Relaxed structures from a DFT study of C on Si's site near the interface of SiO2 on 4H-SiC(1-100)

They can include metastable forms and reference structures, such as a clean host or a free molecule. Learned potentials proposed many of the starting structures, and made any amorphous part.

A periodic cell (C161H8O138Si223, charge -1, net moment 1 μB), relaxed in HSE06:
530
Lattice="12.3112 10.0772 0 -12.3112 10.0772 0 -0.1149 0.7693 25.09" pbc="T T T"
Si -4.682 5.174 0.204
Si 4.532 5.281 0.188
C -4.54 7.078 0.218
C 7.77 7.073 0.208
C -7.695 7.194 0.165
C 4.608 7.193 0.176
H -9.262 10.029 0.185
H 3.037 10.024 0.187
Si -4.682 15.245 0.197
Si 4.532 15.358 0.184
C 1.499 17.262 0.249
Si 1.485 5.294 0.332
C 1.495 7.184 0.259
Si 1.485 15.372 0.327
Si -1.557 5.148 0.372
C -1.563 7.04 0.387
Si -1.558 15.221 0.37
C -1.562 17.113 0.38
Si 3.034 2.787 1.132
C -3.154 4.544 1.143
Si -9.245 7.763 1.139
Si -6.139 7.773 1.069
Si 3.061 7.761 1.149
Si 6.171 7.771 1.065
Si 6.101 12.769 1.148
Si 3.031 12.863 1.129
C -3.155 14.618 1.141
C -6.232 14.655 1.063
C 6.079 14.656 1.062
Si -0.009 2.65 1.171
Si -3.12 2.698 1.238
C -0.005 4.537 1.19
C 3.041 4.679 1.198
Si -3.09 7.759 1.22
Si -0.025 7.76 1.204
Si 9.22 7.757 1.208
C -9.258 9.631 1.208
C -0.071 9.638 1.214
C 3.048 9.63 1.212
C -6.136 9.656 1.178
C -3.113 9.654 1.202
C 6.173 9.655 1.171
C 9.199 9.654 1.192
Si -0.011 12.726 1.174
Si -6.208 12.77 1.154
Si -3.121 12.774 1.244
C -0.004 14.612 1.186
C 3.04 14.756 1.193
Si -0.023 17.837 1.192
C -0.068 19.716 1.205
C 1.537 2.088 2.038
Si -10.803 10.272 2.05
Si -7.711 10.281 2.036
Si 4.598 10.28 2.031
C -7.754 12.18 2.014
C 1.536 12.164 2.039
C 4.555 12.18 2.009
C -1.562 2.082 2.078
Si -4.64 10.268 2.108
Si -1.582 10.264 2.114
Si 1.505 10.271 2.057
Si 7.67 10.268 2.097
Si 10.731 10.264 2.103
C -4.673 12.163 2.081
C -1.562 12.157 2.084
C 7.638 12.164 2.073
Si -6.197 5.218 2.884
Si -3.125 5.213 2.928
Si 6.116 5.218 2.883
C -6.156 7.117 2.864
C 3.058 7.138 2.933
C 6.154 7.117 2.859
Si -3.126 15.289 2.924
C -0.016 17.178 2.946
C 3.063 17.216 2.924
Si -0.021 5.201 2.962
Si 3.052 5.251 2.961
C -3.097 7.108 2.965
C -0.019 7.101 2.959
Si -0.022 15.278 2.956
Si 3.051 15.329 2.956
C -3.098 17.185 2.953
Si -1.563 2.705 3.838
Si 1.521 2.707 3.821
C -4.663 4.595 3.808
C -1.578 4.592 3.823
C 4.592 4.601 3.813
Si -4.642 7.735 3.824
Si 1.52 7.746 3.839
Si 7.668 7.736 3.812
Si -7.701 7.752 3.792
Si 4.61 7.752 3.792
C -10.802 9.635 3.824
C -7.709 9.641 3.813
C 1.505 9.634 3.832
C 4.599 9.64 3.808
C 7.673 9.624 3.847
Si -7.734 12.787 3.806
Si -4.654 12.784 3.839
Si -1.565 12.78 3.844
Si 1.518 12.783 3.822
Si 4.574 12.787 3.801
Si 7.656 12.784 3.832
C -4.662 14.671 3.806
C -1.578 14.667 3.819
C 1.517 14.673 3.846
C 4.59 14.678 3.811
Si -1.555 17.809 3.835
Si 1.522 17.824 3.827
C 1.518 4.597 3.85
Si -1.557 7.732 3.851
C -4.637 9.623 3.859
C -1.57 9.62 3.866
C 10.743 9.622 3.853
Si -0.023 0.185 4.719
C -0.023 2.082 4.707
Si -9.257 10.261 4.704
Si -6.182 10.264 4.718
Si -3.103 10.259 4.745
Si -0.026 10.261 4.732
Si 3.053 10.26 4.705
Si 6.128 10.264 4.707
Si 9.209 10.261 4.728
C -9.261 12.157 4.703
C -6.194 12.157 4.697
C -3.106 12.155 4.722
C -0.025 12.158 4.713
C 3.049 12.156 4.701
C 6.115 12.158 4.687
C 9.205 12.158 4.712
Si -4.65 5.226 5.592
Si -1.57 5.225 5.603
Si 1.512 5.226 5.625
Si 4.595 5.227 5.591
C -7.708 7.123 5.576
C -4.64 7.117 5.597
C -1.56 7.115 5.62
C 1.518 7.12 5.619
C 4.603 7.123 5.576
C 7.67 7.118 5.581
Si -4.648 15.303 5.587
Si -1.571 15.302 5.596
Si 1.509 15.303 5.62
Si 4.591 15.304 5.588
C -1.558 17.192 5.598
C 1.52 17.197 5.604
Si -0.031 2.706 6.481
C -3.104 4.595 6.481
C -0.038 4.595 6.499
C 3.058 4.595 6.499
Si -6.175 7.744 6.48
Si -3.101 7.742 6.499
Si -0.026 7.74 6.513
Si 3.067 7.739 6.493
Si 6.14 7.744 6.473
C -9.26 9.629 6.479
C -6.176 9.632 6.486
C -3.095 9.632 6.511
C -0.027 9.629 6.503
C 3.05 9.628 6.481
C 6.133 9.632 6.472
C 9.217 9.634 6.487
Si -9.265 12.781 6.475
Si -6.183 12.782 6.465
Si -3.099 12.784 6.495
Si -0.033 12.783 6.487
Si 3.045 12.78 6.472
Si 6.125 12.78 6.455
Si 9.212 12.783 6.486
C -6.184 14.669 6.468
C -3.103 14.67 6.475
C -0.042 14.672 6.495
C 3.055 14.671 6.496
C 6.122 14.668 6.465
Si -3.099 17.823 6.47
Si -0.025 17.818 6.492
Si 3.062 17.817 6.486
C -0.024 19.707 6.485
C -7.72 12.153 7.327
C 4.59 12.152 7.32
C 7.665 12.158 7.337
C -1.558 2.089 7.38
C 1.499 2.077 7.352
Si -10.803 10.26 7.372
Si -7.72 10.258 7.358
Si -4.637 10.266 7.378
Si -1.557 10.267 7.402
Si 1.511 10.259 7.379
Si 4.594 10.256 7.353
Si 7.674 10.266 7.354
Si 10.755 10.269 7.377
C -4.644 12.161 7.357
C -1.559 12.168 7.398
C 1.499 12.153 7.355
C -6.166 7.112 8.247
C 6.156 7.116 8.238
Si -6.179 15.305 8.239
Si 6.124 15.295 8.236
C -3.094 17.202 8.225
Si -3.101 5.221 8.265
Si -0.047 5.219 8.286
Si 3.061 5.22 8.288
C -3.098 7.116 8.272
C -0.032 7.113 8.294
C 3.074 7.114 8.278
Si -3.098 15.314 8.251
Si -0.053 15.305 8.279
Si 3.053 15.296 8.285
C -0.032 17.193 8.265
C 3.062 17.191 8.27
Si 1.487 2.69 9.124
C -4.653 4.584 9.092
C 1.492 4.581 9.148
Si -7.691 7.726 9.146
Si 7.702 7.763 9.126
C -10.809 9.625 9.146
C -7.714 9.612 9.122
C -4.629 9.631 9.145
C 4.601 9.61 9.114
C 7.68 9.637 9.109
C 10.766 9.64 9.138
Si -7.714 12.782 9.08
Si -4.642 12.799 9.127
Si 1.487 12.772 9.124
Si 4.596 12.774 9.074
Si 7.665 12.768 9.111
C -4.643 14.691 9.104
C 1.486 14.661 9.142
Si -1.585 17.836 9.14
Si 1.505 17.816 9.145
Si -1.559 2.696 9.176
C -1.583 4.593 9.207
C 4.616 4.592 9.165
Si -4.636 7.743 9.155
Si -1.577 7.743 9.188
Si 1.523 7.736 9.16
Si 4.646 7.727 9.152
C -1.552 9.634 9.177
C 1.506 9.624 9.156
Si -1.559 12.802 9.188
C -1.589 14.697 9.211
C 4.609 14.664 9.165
C -9.257 12.118 9.903
C 3.054 12.117 9.901
C 6.11 12.134 9.939
Si -9.255 10.221 10.005
Si 3.069 10.22 10.005
Si 6.138 10.25 9.983
Si 9.22 10.227 10.022
Si -6.181 10.266 9.992
Si -3.092 10.276 10.044
C 9.196 12.125 9.993
C -6.196 12.151 9.953
C -3.112 12.16 10.018
C -0.014 2.085 10.095
Si -0.019 10.268 10.084
C -0.015 12.175 10.101
Si -0.028 20.336 10.072
Si -4.661 5.217 10.842
Si 1.487 5.22 10.919
C -7.658 7.103 10.931
C -4.634 7.122 10.935
C 1.541 7.115 10.935
C 4.742 7.111 10.936
C 7.871 7.23 10.932
Si 1.463 15.313 10.909
Si -4.608 15.367 10.853
C 1.469 17.199 10.916
Si -1.593 5.238 11.016
Si 4.673 5.224 10.978
C -1.596 7.138 10.992
Si 4.648 15.282 10.981
Si -1.641 15.387 11.021
C -1.75 17.312 10.952
C 9.214 7.932 11.325
Si -9.278 12.769 11.601
Si 3.038 12.77 11.598
C 3.044 4.582 11.732
C 6.148 9.664 11.74
Si 6.081 12.716 11.698
Si -6.229 12.773 11.702
C 3.023 14.659 11.728
C -3.188 4.537 11.771
Si 3.159 7.688 11.769
Si -6.143 7.799 11.829
Si -0.018 7.751 11.806
C 9.223 9.444 11.759
C -9.245 9.561 11.786
C 3.087 9.561 11.786
C -6.174 9.674 11.754
C -3.09 9.692 11.83
Si 9.208 12.726 11.756
Si -3.099 12.773 11.79
C -3.184 14.646 11.8
C 6.214 14.595 11.847
C -6.076 14.653 11.841
Si -0.116 17.84 11.79
Si 3.078 17.765 11.764
Si -0.032 2.709 11.92
C -0.051 4.62 11.926
Si -3.137 7.813 11.868
Si 6.3 7.805 11.863
C -0.014 9.617 11.877
Si -0.021 12.844 11.912
C -0.072 14.749 11.909
C -0.026 19.686 11.862
C 1.612 2.031 12.644
Si -7.724 10.28 12.635
Si 4.615 10.263 12.641
C 1.611 12.129 12.636
C 7.626 12.131 12.584
C -7.79 12.172 12.571
C -4.704 12.205 12.628
C 4.518 12.158 12.576
C -1.61 1.995 12.662
Si -10.76 10.199 12.685
Si 1.578 10.218 12.676
Si 7.681 10.226 12.653
Si -4.663 10.337 12.661
C -1.574 12.162 12.703
Si 10.717 10.168 12.766
Si -1.546 10.291 12.779
O -3.606 4.909 13.127
O -3.602 15.019 13.143
O 3.3 6.915 13.222
O 3.255 16.994 13.215
O -0.078 7.084 13.302
O -0.091 17.185 13.286
Si 2.992 5.329 13.435
Si 2.961 15.404 13.432
O -5.931 7.502 13.458
O 6.503 7.497 13.459
O -3.346 7.559 13.497
Si 7.173 14.463 13.504
Si -5.143 14.552 13.517
Si 0.079 5.488 13.608
Si 0.046 15.599 13.607
H -1.701 2.349 13.698
H -1.641 12.551 13.728
O 7.353 12.848 13.835
O 2.123 2.509 13.923
O 2.123 12.595 13.917
O -5.004 12.925 13.855
H -7.688 9.833 14.042
H 4.646 9.815 14.046
O -3.154 17.604 14.02
Si -8.548 12.85 14.106
Si 3.762 12.852 14.104
O 1.565 5.243 14.174
O -10.612 9.678 14.211
O -4.701 9.726 14.173
O 1.732 9.717 14.21
O 7.607 9.729 14.182
O 1.535 15.318 14.166
O 3.992 4.393 14.312
Si -4.657 8.101 14.322
O 3.982 14.48 14.304
Si 7.784 8.079 14.435
O -1.495 9.829 14.351
O 10.84 9.865 14.367
O -5.664 5.056 14.842
O -0.918 5.077 14.807
O -0.928 15.164 14.813
O -5.712 15.175 14.855
O -8.109 12.161 15.472
O 4.189 12.172 15.478
Si 1.764 9.015 15.66
Si 1.696 19.048 15.662
O 2.784 7.752 15.754
O 2.733 17.788 15.756
O -4.65 7.833 15.918
Si -1.127 9.437 15.882
Si -1.197 19.471 15.891
O 0.235 8.555 15.961
O 0.173 18.577 15.964
O 7.443 7.966 16.058
Si -0.98 4.663 16.368
O -7.251 6.409 16.397
Si -0.992 14.801 16.381
Si -6.212 15.241 16.379
Si 6.096 15.235 16.354
O -1.289 3.079 16.451
O 5.039 6.388 16.471
O -1.324 13.217 16.485
O -2.351 8.7 16.605
O 9.87 8.761 16.671
O -10.068 10.073 16.736
O 2.284 10.117 16.74
Si -8.347 7.512 16.802
Si 3.986 7.534 16.837
O -0.813 10.736 16.767
O 11.519 10.676 16.796
Si -8.115 12.914 16.905
Si 4.187 12.926 16.909
O -7.716 9.016 17.042
O -6.831 13.863 16.973
O 5.473 13.874 16.96
O 2.945 3.843 17.087
O 0.439 4.915 17.146
O -2.201 5.425 17.084
O 4.616 9.033 17.095
O 2.944 13.94 17.095
O 0.444 15.029 17.143
O -2.175 15.579 17.135
O -4.91 5.298 17.247
Si -3.8 8.363 17.23
O -4.884 15.354 17.238
Si 8.409 8.41 17.279
Si -0.616 2.011 17.463
Si -0.633 12.14 17.466
O 0.931 2.412 17.716
Si -8.746 10.137 17.679
Si 3.59 10.162 17.71
O 0.916 12.524 17.71
Si 1.528 3.912 17.835
Si 1.521 14.022 17.833
O -8.152 11.631 17.901
O 4.175 11.66 17.922
Si -3.53 5.536 17.998
O -4.528 9.644 17.966
Si -3.531 15.658 18.013
O 7.72 9.693 18.058
O 3.258 7.128 18.234
O 3.288 17.162 18.216
O -3.629 7.147 18.322
O -3.687 17.252 18.368
O -1.273 2.146 18.929
O -1.283 12.21 18.935
O -3.464 4.383 19.153
O -9.119 9.586 19.159
O 3.184 9.624 19.186
O -3.455 14.475 19.152
O 1.815 4.328 19.37
O 1.804 14.42 19.373
Si -8.968 8.016 19.541
Si -4.298 10.22 19.5
Si 3.34 8.051 19.562
O -2.732 9.799 19.648
Si 7.995 10.241 19.57
O 9.569 9.841 19.682
O -4.427 11.88 19.778
O 7.86 11.9 19.847
O -7.497 7.787 20.159
O 4.816 7.82 20.165
Si -3.767 13.354 20.306
Si 8.547 13.357 20.333
O -0.611 8.192 20.375
O -0.608 18.277 20.362
Si -1.032 2.187 20.527
O 2.09 7.657 20.482
O -5.31 9.337 20.469
Si -1.043 12.262 20.532
O 2.086 17.701 20.451
O 7.009 9.35 20.562
Si -1.644 9.399 20.766
Si -1.637 19.484 20.767
Si 1.213 4.356 20.866
Si 1.2 14.436 20.869
O 0.195 3.112 21.013
O 0.414 5.764 21.045
O 0.185 13.187 21.012
O -2.4 2.837 21.088
Si 0.623 7.372 21.078
Si -6.205 8.091 21.072
Si 6.102 8.087 21.1
O -0.795 10.75 21.067
O 11.533 10.755 21.066
O -2.418 12.902 21.085
O 0.395 15.84 21.054
Si 0.619 17.447 21.064
O -5.374 6.706 21.257
O 6.919 6.689 21.261
O -4.543 14.27 21.439
O 7.783 14.289 21.457
O 2.433 4.163 21.952
O -2.629 8.99 21.972
O 9.702 8.98 21.976
O 2.424 14.238 21.95
Si -4.514 5.674 22.179
Si -4.522 15.734 22.169
O -3.073 6.445 22.373
O -3.081 16.51 22.359
O -6.821 8.368 22.534
O 0.632 7.898 22.594
O 5.472 8.324 22.563
O 0.643 17.985 22.576
Si -2.932 7.905 23.093
O -9.369 8.984 23.139
Si -2.93 17.967 23.084
O 2.933 8.986 23.151
Si 2.741 4.518 23.501
Si 2.738 14.594 23.498
Si -7.831 8.941 23.629
Si 4.47 8.934 23.641
O -5.002 5.491 23.728
Si 1.405 8.795 23.669
O -11.543 10.306 23.702
O 0.76 10.303 23.708
O -4.997 15.551 23.724
Si 1.413 18.875 23.658
O 4.09 5.427 23.769
O -7.339 10.503 23.763
O 4.974 10.494 23.754
O 4.088 15.502 23.765
O 1.458 5.426 23.924
O -4.303 8.248 23.937
O 8.01 8.241 23.927
O -1.818 10.949 23.92
O -4.66 10.98 23.886
O 7.652 10.982 23.88
O 10.497 10.95 23.914
O 1.456 15.504 23.92
H -1.622 15.577 24.048
H -1.619 5.506 24.05
O -1.659 8.124 24.075
O -1.656 18.183 24.066
Si -0.325 1.039 24.581
O 2.861 3.272 24.575
Si -0.33 11.114 24.589
Si -6.133 11.199 24.578
Si 6.177 11.196 24.57
Si -3.239 11.286 24.628
Si 9.074 11.287 24.62
O 2.856 13.348 24.573
O -0.088 2.656 24.782
O -0.091 12.73 24.787
O -6.346 12.805 24.766
O 5.962 12.803 24.76
O -3.228 12.905 24.835
O 9.085 12.907 24.828
